Relaxed surfaces of Ti3ZnN2 (P63/mmc)

Miller indices refer to the conventional cell with roughly a = 3.0 Å, c = 18.2 Å. A slab's termination, or an adsorbate's site, needn't be the most stable one. Unless it was free, the lattice is the bulk crystal's, which may come from another functional.

A (10-10) slab (16 N, 24 Ti and 8 Zn atoms), relaxed in r2SCAN:
48
Lattice="3.0237 0 0 0 17.9784 0 0 0 27.793" pbc="T T F"
Ti 1.512 2.231 8.489
Ti 1.512 6.758 8.489
Zn 0 4.495 8.567
N 0 1.042 9.068
N 0 7.947 9.068
Ti 1.512 9.019 10.095
Ti 1.512 17.948 10.095
Zn 1.512 4.495 10.615
Ti 0 2.274 10.835
Ti 0 6.715 10.835
N 0 10.337 10.844
N 0 16.631 10.844
N 1.512 1.156 11.727
N 1.512 7.833 11.727
Ti 1.512 11.302 11.749
Ti 1.512 15.666 11.749
Ti 0 9 12.626
Ti 0 17.968 12.626
Zn 0 4.495 12.737
Zn 0 13.484 12.694
Ti 1.512 2.309 13.391
Ti 1.512 6.68 13.391
N 1.512 10.258 13.458
N 1.512 16.71 13.458
N 0 1.269 14.335
N 0 7.721 14.335
Ti 0 11.298 14.402
Ti 0 15.669 14.402
Zn 1.512 4.495 15.099
Zn 1.512 13.484 15.056
Ti 1.512 0.011 15.167
Ti 1.512 8.978 15.167
Ti 0 2.312 16.044
Ti 0 6.677 16.044
N 0 10.145 16.066
N 0 16.822 16.066
N 1.512 1.347 16.949
N 1.512 7.642 16.949
Ti 1.512 11.264 16.958
Ti 1.512 15.704 16.958
Zn 0 13.484 17.178
Ti 0 0.03 17.698
Ti 0 8.959 17.698
N 1.512 10.031 18.725
N 1.512 16.936 18.725
Zn 1.512 13.484 19.226
Ti 0 11.22 19.304
Ti 0 15.747 19.304

A (0001) slab (4 N, 6 Ti and 2 Zn atoms), relaxed in r2SCAN with the first 5 atoms held:
12
Lattice="3.0237 0 0 -1.5118 2.6186 0 0 0 30.4866" pbc="T T F"
Ti 0 0 11.845
N 0 1.746 13.102
Ti 1.512 0.873 14.147
Zn 0 0 16.339
Ti 1.512 0.873 18.531
Zn 0 0 7.426
Ti 0 1.746 9.531
N 1.512 0.873 10.591
N 0 1.746 19.579
Ti 0 0 20.829
N 1.512 0.873 22.099
Ti 0 1.746 23.121

A (10-11) slab (16 N, 24 Ti and 8 Zn atoms), relaxed in r2SCAN with the first 21 atoms held:
48
Lattice="3.0237 0 0 1.5118 18.1681 0 0 0 27.7722" pbc="T T F"
N 3.024 9.637 11.634
Ti 1.512 17.413 11.885
N 1.512 7.022 12.135
Zn 3.024 3.693 12.533
Ti 1.512 10.545 12.648
N 3.024 16.043 12.567
Ti 1.512 1.398 13.08
Ti 3.024 8.14 13.18
Ti 1.512 14.883 13.28
Ti 1.512 5.736 13.712
N 3.024 0.238 13.793
Zn 3.024 12.588 13.828
N 1.512 9.259 14.225
Ti 3.024 17.036 14.476
N 3.024 6.644 14.727
Zn 1.512 3.315 15.124
Ti 3.024 10.168 15.24
N 1.512 15.666 15.158
Ti 3.024 1.021 15.672
Ti 1.512 7.763 15.772
Ti 3.024 14.505 15.872
Ti 1.512 2.053 8.11
Zn 3.024 4.291 8.323
N 3.024 0.814 8.536
Ti 1.512 6.499 8.752
Ti 3.024 17.777 9.402
N 3.024 7.567 9.521
N 1.512 16.366 9.932
Zn 1.512 3.992 10.347
Ti 3.024 1.76 10.475
Ti 1.512 8.477 10.696
Ti 3.024 15.29 10.686
Ti 3.024 6.097 11.098
N 1.512 0.558 11.217
Zn 1.512 13.046 11.437
Ti 3.024 5.39 16.326
Zn 1.512 12.216 16.34
N 3.024 18.09 16.41
N 3.024 8.851 16.784
Ti 1.512 16.66 16.954
N 1.512 6.227 17.348
Ti 1.512 9.837 17.824
N 3.024 15.451 17.81
Ti 3.024 7.448 18.253
Ti 1.512 14.222 18.292
Zn 3.024 11.977 18.801
N 1.512 8.373 19.429
Ti 3.024 9.465 20.084

A (20-21) slab (32 N, 48 Ti and 16 Zn atoms), relaxed in r2SCAN with the first 50 atoms held:
96
Lattice="3.0237 0 0 1.5118 36.052 0 0 0 28.6874" pbc="T T F"
Ti 1.512 26.706 11.594
N 3.024 16.423 11.72
N 1.512 7.394 11.938
Zn 1.512 31.189 11.92
Ti 3.024 19.974 11.979
Ti 1.512 10.945 12.197
Ti 1.512 35.672 12.247
Ti 3.024 24.346 12.297
Ti 1.512 15.317 12.515
Zn 3.024 4.102 12.573
N 3.024 27.897 12.556
N 1.512 18.868 12.774
Ti 3.024 8.585 12.9
N 3.024 34.354 13.026
Zn 3.024 13.068 13.226
N 1.512 25.325 13.244
Ti 1.512 1.853 13.285
Ti 1.512 28.876 13.502
Ti 1.512 6.225 13.603
Ti 3.024 17.551 13.553
Ti 1.512 33.248 13.821
N 1.512 9.776 13.862
Zn 3.024 22.033 13.879
N 3.024 0.747 14.079
Ti 3.024 26.516 14.206
N 1.512 16.233 14.332
N 3.024 7.204 14.55
Zn 3.024 30.999 14.532
Ti 1.512 19.784 14.591
Ti 3.024 10.755 14.808
Ti 1.512 24.156 14.909
Ti 3.024 35.481 14.859
Ti 3.024 15.127 15.127
Zn 1.512 3.912 15.185
N 1.512 27.707 15.168
N 3.024 18.678 15.385
Ti 1.512 8.395 15.511
N 1.512 34.164 15.638
Zn 1.512 12.878 15.838
Ti 3.024 1.663 15.896
N 3.024 25.135 15.855
Ti 3.024 28.686 16.114
Ti 3.024 6.035 16.215
Ti 1.512 17.36 16.164
Ti 3.024 33.058 16.432
N 3.024 9.586 16.473
Zn 1.512 21.843 16.491
N 1.512 0.557 16.691
Ti 1.512 26.326 16.817
N 3.024 16.043 16.944
Ti 1.512 2.16 8.285
Zn 3.024 4.414 8.338
Ti 1.512 6.653 8.604
N 3.024 0.952 8.793
N 3.024 7.774 9.294
Ti 1.512 20.094 9.585
Zn 3.024 22.329 9.626
Ti 3.024 35.864 9.743
Ti 1.512 24.545 9.891
N 3.024 18.894 10.105
Zn 1.512 4.249 10.376
Ti 1.512 8.759 10.406
N 1.512 34.494 10.375
N 3.024 25.684 10.552
Ti 3.024 2.032 10.662
Ti 3.024 6.408 10.964
Ti 1.512 17.757 11.063
N 3.024 10.031 11.235
Ti 3.024 33.465 11.194
N 1.512 0.881 11.487
Zn 1.512 22.194 11.67
Zn 1.512 30.808 17.065
N 1.512 6.948 17.176
Ti 3.024 19.563 17.212
Ti 1.512 10.569 17.448
Ti 1.512 35.266 17.357
Ti 3.024 24.002 17.543
N 3.024 27.484 17.75
Ti 1.512 14.923 17.763
Ti 3.024 8.22 18.006
N 1.512 18.531 18.033
Zn 3.024 12.713 18.057
N 3.024 34.124 18.307
N 1.512 24.908 18.503
Ti 3.024 17.154 18.666
Ti 1.512 28.541 18.718
Ti 1.512 32.936 18.874
N 1.512 9.203 19.118
Ti 3.024 26.19 19.316
Zn 3.024 30.739 19.546
N 1.512 16.018 19.621
Ti 3.024 10.32 19.812
Zn 1.512 12.557 20.098
Ti 3.024 14.812 20.141
N 1.512 27.196 20.425
Ti 3.024 28.331 21

A (10-12) slab (20 N, 30 Ti and 10 Zn atoms), relaxed in r2SCAN:
60
Lattice="3.0237 0 0 0 18.7257 0 0 0 29.3966" pbc="T T F"
Ti 1.512 5.869 7.679
N 0 6.875 8.454
Zn 1.512 3.314 8.68
Ti 0 1.065 8.786
N 1.512 18.524 9.105
Ti 1.512 7.656 9.722
Ti 0 17.225 9.798
Ti 0 5.276 9.922
N 1.512 15.75 10.135
Ti 0 14.583 10.727
N 0 8.733 10.772
Zn 0 2.778 11.056
N 1.512 6.128 11.06
Zn 1.512 12.24 11.144
Ti 1.512 0.495 11.151
N 0 17.928 11.715
Ti 1.512 9.535 11.81
Ti 0 7.083 12.212
Ti 1.512 16.523 12.223
Ti 1.512 4.636 12.437
N 0 15.083 12.678
N 1.512 8.106 13.313
Ti 1.512 13.829 13.258
Zn 0 11.459 13.351
Zn 1.512 2.092 13.493
N 0 5.427 13.556
Ti 0 18.507 13.657
N 1.512 17.235 14.208
Ti 0 8.91 14.424
Ti 1.512 6.433 14.698
Ti 0 15.796 14.698
Ti 0 3.957 14.972
N 1.512 14.357 15.189
Ti 0 13.086 15.74
N 0 7.439 15.841
Zn 1.512 10.774 15.904
Zn 0 1.408 16.045
N 1.512 4.76 16.083
Ti 1.512 17.763 16.139
N 0 16.51 16.718
Ti 1.512 8.23 16.959
Ti 0 5.783 17.184
Ti 1.512 15.069 17.173
Ti 1.512 3.332 17.587
N 0 13.664 17.681
Ti 1.512 12.371 18.245
Zn 1.512 0.627 18.252
N 1.512 6.739 18.336
Zn 0 10.089 18.341
N 0 4.133 18.625
Ti 0 17.01 18.67
N 1.512 15.843 19.262
Ti 0 7.591 19.475
Ti 0 14.368 19.599
Ti 1.512 5.211 19.675
N 1.512 13.069 20.292
Ti 0 11.802 20.611
Zn 1.512 9.553 20.717
N 0 5.991 20.942
Ti 1.512 6.998 21.718

A (20-23) slab (36 N, 54 Ti and 18 Zn atoms), relaxed in r2SCAN with the first 57 atoms held:
108
Lattice="3.0237 0 0 1.5118 36.8049 0 0 0 29.3685" pbc="T T F"
Zn 1.512 12.614 11.827
Ti 1.512 28.782 11.785
N 3.024 9.265 11.989
Ti 3.024 26.346 12.147
N 3.024 34.272 12.091
N 3.024 18.42 12.202
N 1.512 6.622 12.305
Zn 3.024 3.273 12.466
Ti 1.512 23.91 12.508
Ti 1.512 33.065 12.721
Ti 1.512 17.005 12.786
Ti 1.512 0.946 12.851
Ti 1.512 10.1 13.065
Zn 3.024 30.737 13.106
N 1.512 27.388 13.268
Ti 3.024 7.664 13.426
N 3.024 15.59 13.371
N 1.512 36.543 13.481
N 3.024 24.745 13.584
Zn 1.512 21.396 13.746
Ti 1.512 5.228 13.787
Ti 1.512 14.383 14
Ti 3.024 19.069 14.131
Ti 3.024 35.128 14.065
Ti 3.024 28.223 14.344
Zn 3.024 12.055 14.385
N 1.512 8.707 14.547
N 1.512 33.713 14.65
Ti 1.512 25.787 14.705
N 1.512 17.861 14.76
N 3.024 6.063 14.863
Zn 1.512 2.714 15.025
Ti 3.024 23.351 15.066
Ti 3.024 16.446 15.345
Ti 3.024 32.506 15.279
Ti 3.024 0.387 15.41
Ti 3.024 9.541 15.623
Zn 1.512 30.178 15.664
N 3.024 26.83 15.826
N 1.512 15.031 15.929
Ti 1.512 7.105 15.984
N 3.024 35.984 16.039
N 1.512 24.186 16.142
Ti 3.024 4.669 16.345
Zn 3.024 20.837 16.304
Ti 3.024 13.824 16.558
Ti 1.512 34.569 16.624
Ti 1.512 18.51 16.689
Zn 1.512 11.496 16.943
Ti 1.512 27.664 16.902
N 3.024 8.148 17.105
N 3.024 33.154 17.208
N 3.024 17.302 17.318
Ti 3.024 25.228 17.263
N 1.512 5.504 17.421
Zn 3.024 2.155 17.583
Ti 1.512 22.792 17.624
Ti 1.512 24.972 7.721
Ti 1.512 1.947 7.944
N 3.024 0.683 8.285
Zn 3.024 4.169 8.304
N 3.024 26.01 8.46
Zn 1.512 22.378 8.815
Ti 1.512 6.341 8.891
Ti 3.024 36.227 9.063
Ti 3.024 20.107 9.167
N 1.512 34.784 9.494
N 1.512 18.855 9.565
N 3.024 7.351 9.735
Ti 1.512 26.847 9.699
Ti 3.024 24.433 9.954
Ti 3.024 33.655 10.164
Ti 3.024 1.49 10.288
Zn 1.512 3.726 10.304
Ti 3.024 17.593 10.336
N 3.024 27.948 10.725
Zn 1.512 31.362 10.749
N 1.512 16.129 10.765
N 1.512 0.233 10.94
Ti 1.512 8.177 10.972
N 1.512 25.338 11.063
Ti 3.024 5.772 11.202
Zn 3.024 21.961 11.251
Ti 3.024 14.994 11.422
Ti 1.512 35.678 11.538
Ti 1.512 19.66 11.57
Ti 1.512 15.878 17.788
Ti 1.512 31.907 17.833
Ti 3.024 36.578 17.99
Ti 1.512 9.033 18.207
Zn 3.024 29.606 18.166
N 1.512 26.231 18.348
Ti 3.024 6.607 18.436
N 3.024 14.613 18.568
N 1.512 35.44 18.647
N 3.024 23.563 18.706
Ti 1.512 13.361 18.971
Ti 3.024 33.977 19.075
Zn 3.024 11.088 19.365
Ti 3.024 27.125 19.46
N 1.512 7.44 19.683
Ti 1.512 24.709 19.705
N 1.512 32.709 19.842
Ti 3.024 31.461 20.242
Ti 3.024 8.469 20.435
Zn 1.512 29.184 20.597
N 3.024 25.543 20.949
Ti 1.512 26.58 21.687
